Relaxed point defects in Mg2ZnSeS2 (Cmc21)

Each is one defect in a periodic cell, named by the atoms that it adds and removes. Nearby atoms may have rearranged, and its site needn't be the most stable one. Unless it was free, the lattice is the bulk crystal's, which may come from another functional.

One interstitial Hg atom (HgMg16S16Se8Zn8), relaxed in r2SCAN:
49
Lattice="0 6.9709 -6.5319 0 6.9709 6.5319 11.9913 0 0" pbc="T T T"
Se 0.015 4.576 -4.171
Se 5.99 8.058 -4.242
S 4.032 4.644 -4.131
S 7.94 4.669 -4.133
S 1.992 8.118 -4.139
S 10.044 8.133 -4.111
Zn 5.977 5.747 -3.433
Zn 0.084 9.2 -3.421
Mg 2.069 5.827 -3.299
Mg 9.939 5.832 -3.343
Mg 3.961 9.294 -3.295
Mg 7.96 9.354 -3.305
Hg 10.004 10.51 -2.059
Se 0.043 2.432 -0.959
Se 5.918 5.839 -0.983
Se 6.032 12.815 -0.954
S 7.936 2.348 -0.886
S 2.009 5.767 -0.857
S 10.04 5.798 -0.886
S 4.043 2.265 -0.827
Se 0.212 9.279 -0.826
S 4.044 9.265 -0.85
S 1.994 12.748 -0.838
S 7.793 9.156 -0.741
S 10.092 13.009 -0.708
Zn 6.023 1.198 -0.17
Zn 0.024 4.747 -0.178
Mg 2.041 1.114 -0.055
Mg 7.998 4.669 -0.124
Mg 9.95 8.092 -0.061
Mg 8.087 11.581 -0.058
Zn 0.044 11.735 -0.067
Mg 9.96 1.343 0.017
Mg 3.947 4.548 -0.012
Zn 5.89 8.095 -0.049
Mg 3.987 11.566 -0.042
Mg 2.199 8.003 0.066
Se 0.03 4.617 2.268
S 7.856 4.73 2.293
S 4.005 4.629 2.434
Se 5.935 8.059 2.386
S 10.019 8.188 2.391
S 1.968 8.128 2.482
Zn 5.947 5.735 3.121
Zn 11.986 9.219 3.123
Mg 9.881 5.913 3.218
Mg 8.008 9.334 3.194
Mg 2.045 5.819 3.253
Mg 3.93 9.338 3.275

One interstitial Hg atom (HgMg32S32Se16Zn16, charge +2), relaxed in r2SCAN:
97
Lattice="11.9913 -6.9709 0 -11.9913 -6.9709 0 0 -6.9709 -13.0639" pbc="T T T"
Mg 3.994 -16.296 -13.057
Mg -3.994 -9.407 -13.061
Mg -9.944 -12.837 -13.048
Mg -2.055 -12.8 -13.041
Hg -1.969 -17.463 -11.985
S -3.989 -16.286 -10.671
Se 0.075 -16.302 -10.653
Se 5.978 -12.869 -10.697
Se -5.97 -12.841 -10.72
Se 0.012 -9.371 -10.701
S 4.055 -16.277 -10.611
S -10.003 -12.799 -10.603
S -1.955 -12.767 -10.598
S 1.956 -12.75 -10.617
S 10.042 -12.807 -10.635
S -4.05 -9.302 -10.613
S 4.034 -9.307 -10.626
Zn 6.002 -15.191 -9.87
Zn -6.104 -15.111 -9.877
Zn 0.001 -11.685 -9.869
Zn 0.105 -18.722 -9.798
Mg -8.017 -11.609 -9.781
Mg -3.94 -11.598 -9.766
Mg 3.946 -11.602 -9.778
Mg -2.052 -8.214 -9.759
Mg 2.051 -8.139 -9.769
Mg -2.036 -15.015 -9.712
Mg 2.188 -14.996 -9.74
Mg 7.973 -11.659 -9.73
Se 6.017 -8.115 -7.454
Se -0.003 -11.601 -7.416
Se -5.995 -8.11 -7.425
Se -0.005 -4.633 -7.4
S -1.96 -15.161 -7.305
S 1.956 -15.147 -7.332
S -7.947 -11.68 -7.346
S -4.033 -11.668 -7.323
S 4.026 -11.674 -7.341
S 7.952 -11.683 -7.322
S -1.961 -8.186 -7.325
S 1.959 -8.191 -7.33
Zn 0.011 -16.241 -6.621
Zn -5.989 -12.752 -6.63
Zn 5.975 -12.759 -6.63
Zn 0.002 -9.277 -6.628
Mg -2.051 -12.843 -6.502
Mg 2.043 -12.837 -6.497
Mg -8.044 -9.37 -6.54
Mg -3.959 -9.359 -6.508
Mg 3.959 -9.365 -6.54
Mg 8.039 -9.376 -6.52
Mg -2.055 -5.885 -6.503
Mg 2.064 -5.883 -6.523
Se -0.005 -9.37 -4.157
Se -6.016 -5.877 -4.184
Se 5.998 -5.893 -4.172
Se 0.012 -2.427 -4.18
S -7.987 -9.309 -4.098
S 4.053 -9.302 -4.095
S 7.925 -9.323 -4.088
S -1.964 -5.821 -4.061
S 1.956 -5.812 -4.083
S -1.978 -12.81 -4.042
S 1.933 -12.778 -4.039
S -4.065 -9.293 -4.049
Zn -0.034 -11.696 -3.423
Zn -6.051 -8.198 -3.444
Zn 5.994 -8.211 -3.376
Zn 0.001 -4.741 -3.373
Mg -3.96 -11.607 -3.283
Mg 3.939 -11.598 -3.27
Mg 9.936 -8.188 -3.327
Mg -9.959 -8.13 -3.264
Mg -2.06 -8.129 -3.299
Mg 2.071 -8.12 -3.327
Mg -3.967 -4.654 -3.273
Mg 3.949 -4.641 -3.284
Se -6.176 -8.013 -0.98
Se -0.057 -11.578 -0.879
S 10.016 -8.352 -0.877
S 2.039 -8.124 -0.858
Se 6.022 -8.071 -0.913
Se 0.011 -4.658 -0.912
S -4.004 -11.632 -0.773
S 3.994 -11.619 -0.812
S -10.087 -8.161 -0.809
S -1.987 -8.17 -0.803
S -4.064 -4.727 -0.821
S 4.062 -4.67 -0.827
Mg -4.189 -9.204 -0.167
Zn 0.127 -9.133 -0.222
Mg 9.907 -6.123 -0.124
Zn 5.98 -5.771 -0.077
Zn -6.047 -5.725 -0.11
Zn 0.012 -2.355 -0.093
Mg 2.079 -5.825 0.001
Mg 3.876 -2.38 -0.007

One interstitial Hg atom (HgMg32S32Se16Zn16, charge +1, atomic moments summing to 0.7 μB), relaxed in r2SCAN:
97
Lattice="11.9913 -6.9709 0 -11.9913 -6.9709 0 0 -6.9709 -13.0639" pbc="T T T"
Mg 3.983 -16.307 -13.052
Mg -9.922 -12.833 -13.059
Mg 2.064 -12.795 -13.055
Mg -3.968 -9.369 -13.062
Mg 3.911 -9.341 -13.062
Hg -1.949 -17.457 -11.898
Se 5.999 -12.85 -10.717
Se -5.995 -12.824 -10.71
Se 0.021 -9.378 -10.706
Se 0.152 -16.263 -10.624
S -4.086 -16.214 -10.576
S 4.083 -16.248 -10.606
S -10.004 -12.78 -10.609
S -1.936 -12.758 -10.612
S 1.987 -12.748 -10.606
S -4.028 -9.31 -10.611
S 4.035 -9.27 -10.614
S 10.071 -12.883 -10.549
Zn 6.036 -15.17 -9.886
Zn -6.07 -15.105 -9.859
Zn 0.023 -11.687 -9.879
Zn 0.092 -18.703 -9.803
Mg -8.027 -11.58 -9.785
Mg -3.943 -11.611 -9.783
Mg 3.972 -11.569 -9.792
Mg 2.047 -8.119 -9.778
Mg -2.028 -15.022 -9.74
Mg 2.215 -14.988 -9.716
Mg 8.008 -11.635 -9.749
Mg -2.032 -8.242 -9.733
Se 0.014 -11.579 -7.426
Se -5.979 -8.085 -7.437
Se 5.997 -8.082 -7.427
Se 0.012 -4.603 -7.399
S -1.942 -15.133 -7.32
S 1.979 -15.119 -7.308
S -4.034 -11.65 -7.336
S -7.942 -11.637 -7.345
S 4.055 -11.64 -7.349
S 7.958 -11.647 -7.327
S -1.945 -8.179 -7.302
S 1.96 -8.16 -7.334
Zn 0.019 -16.209 -6.62
Zn -5.995 -12.728 -6.631
Zn 5.996 -12.735 -6.625
Zn 0.019 -9.26 -6.616
Mg -2.04 -12.815 -6.524
Mg 2.07 -12.803 -6.511
Mg -8.021 -9.335 -6.519
Mg -3.95 -9.344 -6.514
Mg 3.953 -9.336 -6.529
Mg 8.046 -9.334 -6.53
Mg -2.046 -5.859 -6.523
Mg 2.076 -5.853 -6.521
Se 0.013 -9.357 -4.158
Se -5.997 -5.863 -4.176
Se 5.985 -5.878 -4.18
Se 0.014 -2.393 -4.174
S -1.947 -12.78 -4.071
S 1.965 -12.769 -4.066
S -7.95 -9.288 -4.078
S -4.043 -9.284 -4.063
S 4.052 -9.29 -4.083
S 7.946 -9.292 -4.088
S -1.948 -5.787 -4.083
S 1.962 -5.794 -4.079
Zn 0.007 -11.685 -3.411
Zn -6.005 -8.185 -3.404
Zn 6 -8.198 -3.38
Zn 0.008 -4.714 -3.371
Mg -3.956 -11.609 -3.312
Mg 3.953 -11.589 -3.262
Mg -9.937 -8.112 -3.27
Mg -2.043 -8.098 -3.309
Mg 2.074 -8.102 -3.299
Mg 9.945 -8.136 -3.304
Mg -3.947 -4.627 -3.274
Mg 3.951 -4.623 -3.268
S -4.071 -11.672 -0.854
Se 0.013 -11.587 -0.921
S 10.033 -8.265 -0.85
Se 6.006 -8.095 -0.918
Se -6.09 -8.04 -0.942
Se 0.012 -4.617 -0.91
S 4.032 -11.633 -0.808
S -10.052 -8.157 -0.816
S -1.947 -8.123 -0.848
S 2.03 -8.125 -0.837
S -4.046 -4.69 -0.821
S 4.045 -4.67 -0.815
Zn 0.111 -9.166 -0.202
Mg -4.083 -9.271 -0.105
Mg 9.907 -6.012 -0.083
Zn 5.973 -5.784 -0.115
Zn -6.008 -5.735 -0.101
Zn 0.018 -2.31 -0.101
Mg -2.045 -5.821 -0.001
